Relaxed structures from a DFT study of the Si-terminated fluorite CoSi2(111) / 4 atomic planes of bcc Mo(110) / Si-terminated fluorite CoSi2(111) junction

They can include metastable forms and reference structures, such as a clean host or a free molecule. Learned potentials proposed many of the starting structures, and made any amorphous part.

The stack (Co64Mo60Si128), relaxed in r2SCAN under constraints:
252
Lattice="10.0732 0 0 -1.5077 9.9592 0 0 0 46" pbc="T T F"
Si 0.88 1.048 6.5
Si 4.469 2.293 6.5
Si 8.057 3.538 6.5
Si 1.573 4.782 6.5
Si 5.162 6.027 6.5
Si 8.751 7.272 6.5
Si 2.267 8.517 6.5
Si 5.856 9.762 6.5
Co 5.205 0.221 7.241
Co 8.794 1.466 7.241
Co 2.31 2.711 7.241
Co 5.899 3.956 7.241
Co -0.585 5.201 7.241
Co 3.004 6.446 7.241
Co 6.593 7.691 7.241
Co 0.109 8.936 7.241
Si 3.047 0.64 7.982
Si 6.636 1.885 7.982
Si 0.152 3.13 7.982
Si 3.741 4.375 7.982
Si 7.33 5.62 7.982
Si 0.846 6.865 7.982
Si 4.435 8.109 7.982
Si 8.024 9.354 7.982
Si 5.207 0.223 9.542
Si 8.796 1.468 9.542
Si 2.312 2.713 9.542
Si 5.901 3.958 9.542
Si -0.583 5.203 9.542
Si 3.006 6.448 9.542
Si 6.595 7.693 9.542
Si 0.11 8.938 9.542
Co 3.049 0.642 10.283
Co 6.638 1.887 10.283
Co 0.154 3.132 10.283
Co 3.743 4.377 10.283
Co 7.331 5.621 10.283
Co 0.847 6.866 10.283
Co 4.436 8.111 10.283
Co 8.025 9.356 10.283
Si 0.89 1.06 11.024
Si 4.479 2.305 11.024
Si 8.068 3.55 11.024
Si 1.584 4.795 11.024
Si 5.173 6.04 11.024
Si 8.762 7.285 11.024
Si 2.278 8.53 11.024
Si 5.867 9.775 11.024
Si 3.044 0.673 12.58
Si 6.625 1.916 12.591
Si 0.15 3.139 12.584
Si 3.735 4.384 12.585
Si 7.352 5.633 12.58
Si 0.846 6.868 12.585
Si 4.441 8.13 12.573
Si 8.043 9.359 12.591
Co 0.905 1.081 13.333
Co 8.077 3.576 13.331
Co 5.198 6.053 13.305
Co 2.276 8.565 13.306
Co 5.872 9.791 13.297
Co 4.46 2.317 13.361
Co 1.565 4.779 13.358
Co 8.77 7.277 13.36
Si 8.807 1.489 14.046
Si 3.017 6.468 13.956
Si 5.224 0.249 14.069
Si 2.318 2.735 14.138
Si 5.909 3.98 14.062
Si -0.567 5.217 14.134
Si 6.612 7.719 14.067
Si 0.125 8.954 14.067
Si 5.193 6.061 15.548
Si 2.293 8.556 15.549
Si 5.856 9.766 15.531
Si 0.939 1.067 15.583
Si 4.441 2.313 15.626
Si 8.062 3.603 15.582
Si 1.572 4.784 15.637
Si 8.773 7.253 15.624
Co 3.022 6.471 16.184
Co 5.286 0.238 16.437
Co 8.788 1.461 16.36
Co 5.91 3.956 16.399
Co 6.595 7.772 16.434
Co 0.103 8.954 16.41
Co 2.312 2.706 16.617
Co -0.59 5.209 16.605
Si 6.679 1.901 16.819
Si 8.027 9.397 16.814
Si 0.084 3.062 16.881
Si 3.794 4.497 16.963
Si 7.2 5.715 17.049
Si 0.954 6.939 16.96
Si 4.398 8.068 16.996
Si 3.164 0.525 17.053
Mo 7.549 0.009 18.54
Mo 0.089 0.798 18.891
Mo 5.261 2.063 18.931
Mo 7.946 2.699 18.906
Mo 3.21 6.672 18.927
Mo 8.413 8.013 18.928
Mo 5.584 4.68 19.033
Mo 5.824 7.279 19.007
Mo 0.886 8.72 19.037
Mo 3.412 9.352 19.013
Mo 2.638 1.479 19.221
Mo 0.47 3.477 19.199
Mo 2.969 4.058 19.219
Mo 8.233 5.329 19.213
Mo 0.658 6.045 19.214
Mo 6.436 1.055 21.096
Mo 7.248 9.022 21.089
Mo 9.018 1.717 21.164
Mo 6.699 3.717 21.25
Mo 4.655 8.352 21.193
Mo 3.854 0.394 21.307
Mo 4.129 3.059 21.348
Mo 4.382 5.714 21.346
Mo 6.98 6.369 21.301
Mo -0.5 7.04 21.346
Mo -0.24 9.684 21.252
Mo 1.552 2.411 21.427
Mo 9.319 4.397 21.422
Mo 2.08 7.687 21.35
Mo 1.825 5.064 21.463
Mo 7.584 0.046 23.396
Mo 0.091 0.712 23.437
Mo 7.857 2.698 23.432
Mo 5.28 2.05 23.51
Mo 5.822 7.381 23.509
Mo 8.401 8.029 23.514
Mo 3.52 9.354 23.512
Mo 2.71 1.392 23.609
Mo 5.555 4.715 23.551
Mo 8.142 5.385 23.608
Mo 0.922 8.699 23.559
Mo 0.391 3.392 23.697
Mo 3.247 6.717 23.664
Mo 2.974 4.054 23.763
Mo 0.654 6.046 23.772
Mo 6.44 1.05 25.638
Mo 6.77 3.629 25.636
Mo 7.242 9.025 25.645
Mo -0.332 9.739 25.646
Mo 8.939 1.634 25.66
Mo 3.825 0.428 25.826
Mo 4.489 5.715 25.846
Mo 7.014 6.348 25.821
Mo 4.15 3.044 25.927
Mo -0.513 7.058 25.934
Mo 2.078 7.788 25.853
Mo 4.691 8.395 25.931
Mo 1.464 2.41 25.955
Mo 9.317 4.312 25.975
Mo 1.856 5.095 26.299
Si 6.251 4.585 27.805
Si 0.707 9.356 27.81
Si 5.62 0.613 27.896
Si 3.507 7 27.864
Si 6.954 8.13 27.898
Si 9.333 2.048 27.977
Si 2.736 3.213 28.038
Si -0.115 5.674 28.046
Co 7.105 2.404 28.238
Co 8.497 9.86 28.254
Co 4.131 4.872 28.425
Co 7.807 6.114 28.445
Co 1.312 7.3 28.429
Co 3.505 1.157 28.459
Co 0.627 3.65 28.499
Co 4.886 8.599 28.673
Si 7.843 0.327 29.221
Si 4.975 2.798 29.232
Si -0.865 7.817 29.235
Si 1.354 1.508 29.277
Si 8.477 4.043 29.275
Si 2.052 5.304 29.329
Si 5.616 6.514 29.309
Si 2.715 9.01 29.311
Si 7.098 2.375 30.72
Si 8.475 9.853 30.724
Si 3.507 1.131 30.796
Si 0.609 3.621 30.813
Si 4.191 4.861 30.791
Si 7.784 6.115 30.791
Si 1.296 7.351 30.794
Si 4.891 8.601 30.902
Co 7.85 0.331 31.5
Co 1.339 1.534 31.527
Co 4.956 2.793 31.498
Co 8.511 4.03 31.525
Co -0.862 7.792 31.499
Co 2.036 5.279 31.562
Co 5.633 6.505 31.552
Co 2.71 9.018 31.554
Si 5.681 0.726 32.273
Si 9.265 1.971 32.274
Si 2.79 3.194 32.268
Si 6.371 4.438 32.279
Si -0.136 5.71 32.268
Si 3.467 6.939 32.286
Si 7.062 8.202 32.273
Si 0.556 9.436 32.279
Si 7.832 0.312 33.835
Si 1.348 1.557 33.835
Si 4.937 2.802 33.835
Si 8.526 4.046 33.835
Si 2.041 5.291 33.835
Si 5.63 6.536 33.835
Si -0.854 7.781 33.835
Si 2.735 9.026 33.835
Co 5.674 0.73 34.576
Co 9.262 1.975 34.576
Co 2.778 3.22 34.576
Co 6.367 4.465 34.576
Co -0.117 5.71 34.576
Co 3.472 6.955 34.576
Co 7.061 8.2 34.576
Co 0.577 9.445 34.576
Si 3.515 1.149 35.317
Si 7.104 2.394 35.317
Si 0.62 3.639 35.317
Si 4.209 4.884 35.317
Si 7.798 6.129 35.317
Si 1.314 7.374 35.317
Si 4.903 8.618 35.317
Si 8.492 9.863 35.317
Si 5.675 0.732 36.876
Si 9.264 1.977 36.876
Si 2.78 3.222 36.876
Si 6.369 4.467 36.876
Si -0.115 5.712 36.876
Si 3.474 6.957 36.876
Si 7.063 8.202 36.876
Si 0.578 9.446 36.876
Co 3.517 1.151 37.618
Co 7.106 2.396 37.618
Co 0.622 3.641 37.618
Co 4.211 4.885 37.618
Co 7.8 6.13 37.618
Co 1.315 7.375 37.618
Co 4.904 8.62 37.618
Co 8.493 9.865 37.618
Si 7.843 0.324 38.359
Si 1.359 1.569 38.359
Si 4.947 2.814 38.359
Si 8.536 4.059 38.359
Si 2.052 5.304 38.359
Si 5.641 6.549 38.359
Si -0.843 7.794 38.359
Si 2.746 9.039 38.359

The stack (Co64Mo60Si128), relaxed in r2SCAN under constraints:
252
Lattice="10.0732 0 0 -1.5077 9.9592 0 0 0 46" pbc="T T F"
Si 0.878 1.048 6.5
Si 4.467 2.293 6.5
Si 8.056 3.538 6.5
Si 1.572 4.783 6.5
Si 5.161 6.028 6.5
Si 8.75 7.273 6.5
Si 2.265 8.518 6.5
Si 5.854 9.763 6.5
Co 5.204 0.222 7.241
Co 8.793 1.467 7.241
Co 2.309 2.712 7.241
Co 5.898 3.957 7.241
Co -0.587 5.202 7.241
Co 3.002 6.447 7.241
Co 6.591 7.692 7.241
Co 0.107 8.937 7.241
Si 3.046 0.641 7.982
Si 6.635 1.886 7.982
Si 0.15 3.131 7.982
Si 3.739 4.375 7.982
Si 7.328 5.62 7.982
Si 0.844 6.865 7.982
Si 4.433 8.11 7.982
Si 8.022 9.355 7.982
Si 5.205 0.224 9.542
Si 8.794 1.469 9.542
Si 2.31 2.714 9.542
Si 5.899 3.959 9.542
Si -0.585 5.204 9.542
Si 3.004 6.448 9.542
Si 6.593 7.693 9.542
Si 0.109 8.938 9.542
Co 3.047 0.643 10.283
Co 6.636 1.887 10.283
Co 0.152 3.132 10.283
Co 3.741 4.377 10.283
Co 7.33 5.622 10.283
Co 0.846 6.867 10.283
Co 4.435 8.112 10.283
Co 8.024 9.357 10.283
Si 0.889 1.061 11.024
Si 4.478 2.306 11.024
Si 8.067 3.551 11.024
Si 1.583 4.796 11.024
Si 5.172 6.041 11.024
Si 8.761 7.286 11.024
Si 2.276 8.531 11.024
Si 5.865 9.775 11.024
Si 3.081 0.65 12.579
Si 6.643 1.879 12.588
Si 0.16 3.156 12.576
Si 3.756 4.389 12.591
Si 7.315 5.626 12.582
Si 0.836 6.868 12.591
Si 4.439 8.095 12.584
Si 8.019 9.336 12.582
Co 0.91 1.067 13.281
Co 4.494 2.324 13.337
Co 8.07 3.575 13.325
Co 1.602 4.804 13.332
Co 2.294 8.531 13.322
Co 5.181 6.042 13.352
Co 8.736 7.257 13.365
Co 5.854 9.739 13.353
Si 8.81 1.474 13.949
Si 0.119 8.944 13.991
Si 5.214 0.243 14.088
Si 2.327 2.719 14.068
Si 5.925 3.976 14.114
Si -0.552 5.205 14.107
Si 3.024 6.47 14.102
Si 6.597 7.687 14.154
Si 0.9 1.046 15.517
Si 4.483 2.306 15.585
Si 8.105 3.53 15.577
Si 1.607 4.784 15.569
Si 5.192 6.053 15.611
Si 8.726 7.231 15.634
Si 2.259 8.557 15.576
Si 5.827 9.712 15.626
Co 8.792 1.421 16.183
Co 0.075 8.916 16.256
Co 5.157 0.315 16.449
Co 2.321 2.728 16.432
Co 5.923 3.981 16.516
Co -0.432 5.149 16.502
Co 3.028 6.445 16.469
Co 6.544 7.611 16.644
Si 3.762 4.371 16.822
Si 2.904 0.647 17.023
Si 6.721 1.897 16.962
Si 0.129 2.949 17.018
Si 7.544 5.473 17.046
Si 0.889 6.937 16.961
Si 4.282 8.228 16.994
Si 8.049 9.399 16.956
Mo 1.737 4.678 18.375
Mo 4.155 2.7 18.804
Mo 9.046 1.358 18.927
Mo 1.574 1.982 18.994
Mo 4.411 5.341 19.027
Mo -0.131 9.272 18.951
Mo 6.487 0.673 19.14
Mo 6.727 3.399 19.093
Mo 9.256 4.048 19.083
Mo -0.452 6.647 19.09
Mo 2.262 7.292 19.117
Mo 2.494 9.909 19.13
Mo 7.333 8.667 19.203
Mo 6.954 6.073 19.27
Mo 4.841 7.969 19.297
Mo 3.03 3.677 21.127
Mo 2.77 1.01 21.235
Mo 0.439 3.014 21.205
Mo 0.72 5.672 21.215
Mo 0.167 0.353 21.311
Mo 5.351 1.677 21.299
Mo 7.925 2.324 21.331
Mo 5.61 4.324 21.323
Mo 3.302 6.329 21.326
Mo 0.982 8.337 21.317
Mo 8.182 5.002 21.371
Mo 8.48 7.675 21.394
Mo 3.59 8.986 21.44
Mo 6.169 9.659 21.442
Mo 5.894 7.008 21.501
Mo 1.866 4.657 23.417
Mo 1.59 2.006 23.479
Mo 4.17 2.678 23.481
Mo 9.354 3.988 23.524
Mo -0.421 6.661 23.545
Mo 3.917 0.027 23.623
Mo 9.1 1.352 23.61
Mo 6.778 3.327 23.601
Mo 4.457 5.335 23.59
Mo 2.15 7.339 23.594
Mo -0.165 9.339 23.588
Mo 6.498 0.694 23.688
Mo 7.039 5.991 23.7
Mo 7.32 8.649 23.714
Mo 4.729 7.987 23.791
Mo 2.919 3.698 25.621
Mo 0.806 5.591 25.649
Mo 0.426 2.996 25.718
Mo 2.781 1.032 25.782
Mo 5.266 1.754 25.792
Mo 5.498 4.369 25.799
Mo 8.212 5.018 25.824
Mo 8.577 7.615 25.833
Mo 1.032 8.262 25.823
Mo 3.348 6.325 25.888
Mo 6.186 9.679 25.926
Mo 0.221 0.345 25.992
Mo 7.891 2.394 25.973
Mo 3.604 8.964 26.124
Mo 6.023 6.982 26.541
Si 6.368 1.047 27.897
Si 3.482 3.414 27.919
Si 0.216 6.176 27.875
Si 7.631 8.705 27.9
Si -0.287 2.254 27.964
Si 6.876 4.709 27.953
Si 1.041 9.753 27.956
Si 4 7.28 28.096
Co 1.22 4.041 28.276
Co 4.733 5.204 28.444
Co 8.192 6.504 28.415
Co 1.838 7.668 28.4
Co 4.116 1.373 28.467
Co 5.44 8.924 28.488
Co 0.479 0.273 28.735
Co 7.688 2.733 28.67
Si 1.936 1.939 29.293
Si 5.503 3.094 29.342
Si 9.109 4.421 29.286
Si 2.571 5.598 29.308
Si 6.154 6.866 29.348
Si -0.344 8.121 29.341
Si 3.279 9.344 29.334
Si 8.37 0.646 29.404
Si 4.056 1.448 30.83
Si 1.165 3.965 30.765
Si 4.737 5.181 30.814
Si 8.313 6.447 30.811
Si 1.836 7.675 30.803
Si 7.642 2.707 30.932
Si 5.434 8.932 30.851
Si 0.459 0.219 30.969
Co 8.359 0.625 31.639
Co 1.907 1.913 31.565
Co 5.465 3.121 31.597
Co 9.099 4.396 31.554
Co 2.581 5.61 31.566
Co 6.158 6.847 31.585
Co -0.309 8.076 31.592
Co 3.267 9.327 31.582
Si 6.187 1.043 32.34
Si -0.257 2.316 32.336
Si 3.321 3.558 32.335
Si 6.924 4.784 32.328
Si 0.446 6.027 32.336
Si 4.005 7.263 32.328
Si 7.601 8.495 32.342
Si 1.118 9.773 32.33
Si 8.38 0.632 33.894
Si 1.896 1.877 33.894
Si 5.485 3.122 33.894
Si 9.074 4.367 33.894
Si 2.589 5.612 33.894
Si 6.178 6.856 33.894
Si -0.306 8.101 33.894
Si 3.283 9.346 33.894
Co 6.222 1.051 34.636
Co -0.263 2.295 34.636
Co 3.326 3.54 34.636
Co 6.915 4.785 34.636
Co 0.431 6.03 34.636
Co 4.02 7.275 34.636
Co 7.609 8.52 34.636
Co 1.125 9.765 34.636
Si 0.474 0.224 35.377
Si 4.063 1.469 35.377
Si 7.652 2.714 35.377
Si 1.168 3.959 35.377
Si 4.757 5.204 35.377
Si 8.346 6.449 35.377
Si 1.862 7.694 35.377
Si 5.451 8.939 35.377
Si 6.223 1.052 36.936
Si -0.261 2.297 36.936
Si 3.328 3.542 36.936
Si 6.917 4.787 36.936
Si 0.433 6.032 36.936
Si 4.022 7.277 36.936
Si 7.611 8.522 36.936
Si 1.126 9.767 36.936
Co 0.476 0.226 37.677
Co 4.065 1.471 37.677
Co 7.654 2.716 37.677
Co 1.17 3.961 37.677
Co 4.759 5.206 37.677
Co 8.348 6.451 37.677
Co 1.863 7.695 37.677
Co 5.452 8.94 37.677
Si 8.391 0.645 38.418
Si 1.907 1.89 38.418
Si 5.496 3.134 38.418
Si 9.085 4.379 38.418
Si 2.6 5.624 38.418
Si 6.189 6.869 38.418
Si -0.295 8.114 38.418
Si 3.294 9.359 38.418

The stack (Co64Mo60Si128), relaxed in r2SCAN under constraints:
252
Lattice="10.0732 0 0 -1.5077 9.9592 0 0 0 46" pbc="T T F"
Si 5.73 0.806 6.5
Si 9.319 2.051 6.5
Si 2.835 3.296 6.5
Si 6.424 4.541 6.5
Si -0.061 5.786 6.5
Si 3.528 7.031 6.5
Si 7.117 8.275 6.5
Si 0.633 9.52 6.5
Co 3.571 1.225 7.241
Co 7.16 2.47 7.241
Co 0.676 3.714 7.241
Co 4.265 4.959 7.241
Co 7.854 6.204 7.241
Co 1.37 7.449 7.241
Co 4.959 8.694 7.241
Co 8.548 9.939 7.241
Si 7.897 0.398 7.982
Si 1.413 1.643 7.982
Si 5.002 2.888 7.982
Si 8.591 4.133 7.982
Si 2.107 5.378 7.982
Si 5.696 6.623 7.982
Si -0.788 7.868 7.982
Si 2.801 9.113 7.982
Si 3.573 1.226 9.542
Si 7.162 2.471 9.542
Si 0.678 3.716 9.542
Si 4.267 4.961 9.542
Si 7.856 6.206 9.542
Si 1.372 7.451 9.542
Si 4.961 8.696 9.542
Si 8.55 9.941 9.542
Co 7.899 0.4 10.283
Co 1.415 1.645 10.283
Co 5.004 2.89 10.283
Co 8.593 4.135 10.283
Co 2.109 5.38 10.283
Co 5.698 6.625 10.283
Co -0.787 7.869 10.283
Co 2.802 9.114 10.283
Si 5.741 0.819 11.024
Si 9.33 2.064 11.024
Si 2.845 3.308 11.024
Si 6.434 4.553 11.024
Si -0.05 5.798 11.024
Si 3.539 7.043 11.024
Si 7.128 8.288 11.024
Si 0.644 9.533 11.024
Si 7.884 0.42 12.582
Si 1.397 1.659 12.591
Si 4.998 2.886 12.585
Si 8.588 4.129 12.583
Si 2.133 5.392 12.58
Si 5.695 6.625 12.587
Si -0.784 7.894 12.574
Si 2.812 9.126 12.591
Co 5.747 0.83 13.344
Co 2.849 3.321 13.323
Co 6.42 4.529 13.347
Co -0.028 5.81 13.294
Co 3.545 7.056 13.346
Co 7.124 8.322 13.319
Co 0.65 9.546 13.32
Co 9.303 2.055 13.366
Si 7.867 6.219 13.946
Si 0.681 3.731 14.031
Si 3.583 1.251 14.076
Si 7.163 2.48 14.147
Si 4.274 4.979 14.097
Si 1.384 7.469 14.073
Si 4.976 8.717 14.096
Si -1.503 9.957 14.098
Si -0.04 5.805 15.534
Si 5.768 0.831 15.602
Si 9.29 2.041 15.634
Si 2.821 3.348 15.577
Si 6.41 4.518 15.619
Si 3.54 7.034 15.601
Si 7.15 8.293 15.567
Si 0.644 9.527 15.554
Co 7.859 6.197 16.174
Co 0.653 3.71 16.333
Co 3.574 1.219 16.413
Co 1.365 7.502 16.443
Co 4.236 5.014 16.473
Co 4.966 8.718 16.477
Co -1.409 9.92 16.487
Co 7.132 2.426 16.63
Si 2.813 9.131 16.825
Si 1.457 1.695 16.91
Si 4.888 2.916 16.903
Si 8.615 4.225 16.967
Si 1.968 5.443 17.032
Si 5.79 6.653 16.96
Si -0.835 7.746 17.023
Si 8.069 0.262 17.06
Mo 0.765 9.53 18.37
Mo 8.057 6.236 18.927
Mo 3.152 7.591 18.887
Mo 4.923 0.321 18.987
Mo 0.073 1.592 19.045
Mo 0.374 4.216 19.014
Mo 0.585 6.854 19.02
Mo 2.758 2.215 19.075
Mo 5.736 8.282 19.058
Mo 8.277 8.933 19.071
Mo 7.489 1.025 19.249
Mo 5.346 2.965 19.249
Mo 7.854 3.601 19.219
Mo 2.993 4.838 19.161
Mo 5.487 5.578 19.17
Mo 2.015 8.574 21.126
Mo 1.219 0.606 21.215
Mo -0.55 7.916 21.222
Mo 3.79 1.26 21.271
Mo 1.469 3.256 21.341
Mo 1.745 5.893 21.289
Mo 4.338 6.575 21.29
Mo 6.944 7.244 21.315
Mo 4.61 9.23 21.281
Mo 6.413 1.956 21.447
Mo 8.995 2.607 21.423
Mo 4.078 3.925 21.419
Mo 6.698 4.609 21.426
Mo 9.245 5.254 21.358
Mo 7.214 9.916 21.358
Mo 4.943 0.253 23.475
Mo 0.601 6.914 23.546
Mo 3.147 7.557 23.48
Mo 5.767 8.241 23.49
Mo 0.849 9.562 23.495
Mo 2.63 2.254 23.563
Mo 5.236 2.936 23.641
Mo 2.9 4.924 23.591
Mo 5.507 5.591 23.609
Mo 8.101 6.276 23.609
Mo 8.375 8.914 23.578
Mo 7.562 0.95 23.665
Mo 0.06 1.605 23.712
Mo 0.323 4.256 23.689
Mo 7.829 3.595 23.786
Mo 3.859 1.182 25.667
Mo 4.354 6.585 25.726
Mo 6.852 7.327 25.733
Mo 1.992 8.567 25.686
Mo 4.499 9.18 25.678
Mo 1.569 3.245 25.848
Mo 1.207 0.615 25.885
Mo 4.109 3.89 25.858
Mo 9.256 5.326 25.885
Mo -0.601 7.952 25.883
Mo 7.093 9.953 25.867
Mo 6.427 1.875 25.951
Mo 6.687 4.583 26.006
Mo 1.785 5.94 25.978
Mo 9.072 2.655 26.518
Si 3.298 2.004 27.848
Si 0.604 4.462 27.889
Si 4.05 5.565 27.949
Si 7.874 6.777 27.87
Si 1.222 7.991 27.942
Si 9.893 0.579 28.022
Si 4.945 9.35 28.018
Si 7.03 3.091 28.089
Co 2.704 9.792 28.278
Co 1.187 2.297 28.43
Co 5.597 7.232 28.404
Co 7.783 1.053 28.516
Co 4.88 3.514 28.454
Co 8.476 4.718 28.464
Co -0.888 8.515 28.561
Co 1.98 6.021 28.734
Si 2.062 0.221 29.275
Si 5.576 1.44 29.313
Si 2.694 3.929 29.347
Si 6.3 5.204 29.301
Si 3.429 7.704 29.284
Si 7.019 8.877 29.332
Si 9.204 2.704 29.361
Si -0.193 6.418 29.371
Si 7.768 1.019 30.843
Si 1.274 2.267 30.817
Si 4.867 3.513 30.822
Si 8.457 4.756 30.836
Si 5.565 7.252 30.801
Si 2.679 9.745 30.764
Si -0.912 8.494 30.87
Si 1.975 6.005 30.962
Co 2.046 0.209 31.544
Co 5.602 1.436 31.569
Co 9.194 2.682 31.595
Co 2.718 3.904 31.594
Co 6.298 5.178 31.558
Co -0.204 6.417 31.613
Co 3.423 7.696 31.559
Co 6.993 8.904 31.585
Si 9.953 0.606 32.318
Si 3.464 1.845 32.328
Si 7.029 3.105 32.318
Si 0.554 4.336 32.336
Si 4.148 5.602 32.323
Si 7.711 6.836 32.329
Si 1.255 8.095 32.325
Si 4.844 9.338 32.325
Si 2.021 0.203 33.885
Si 5.61 1.448 33.885
Si 9.199 2.693 33.885
Si 2.714 3.938 33.885
Si 6.303 5.183 33.885
Si -0.181 6.428 33.885
Si 3.408 7.673 33.885
Si 6.997 8.918 33.885
Co 9.936 0.622 34.627
Co 3.451 1.867 34.627
Co 7.04 3.112 34.627
Co 0.556 4.357 34.627
Co 4.145 5.602 34.627
Co 7.734 6.846 34.627
Co 1.25 8.091 34.627
Co 4.839 9.336 34.627
Si 7.777 1.041 35.368
Si 1.293 2.285 35.368
Si 4.882 3.53 35.368
Si 8.471 4.775 35.368
Si 1.987 6.02 35.368
Si 5.576 7.265 35.368
Si -0.908 8.51 35.368
Si 2.681 9.755 35.368
Si 9.937 0.624 36.927
Si 3.453 1.869 36.927
Si 7.042 3.114 36.927
Si 0.558 4.358 36.927
Si 4.147 5.603 36.927
Si 7.736 6.848 36.927
Si 1.251 8.093 36.927
Si 4.84 9.338 36.927
Co 7.779 1.042 37.668
Co 1.295 2.287 37.668
Co 4.884 3.532 37.668
Co 8.473 4.777 37.668
Co 1.988 6.022 37.668
Co 5.577 7.267 37.668
Co -0.907 8.512 37.668
Co 2.682 9.757 37.668
Si 2.032 0.216 38.409
Si 5.621 1.461 38.409
Si 9.21 2.706 38.409
Si 2.725 3.951 38.409
Si 6.314 5.196 38.409
Si -0.17 6.441 38.409
Si 3.419 7.685 38.409
Si 7.008 8.93 38.409
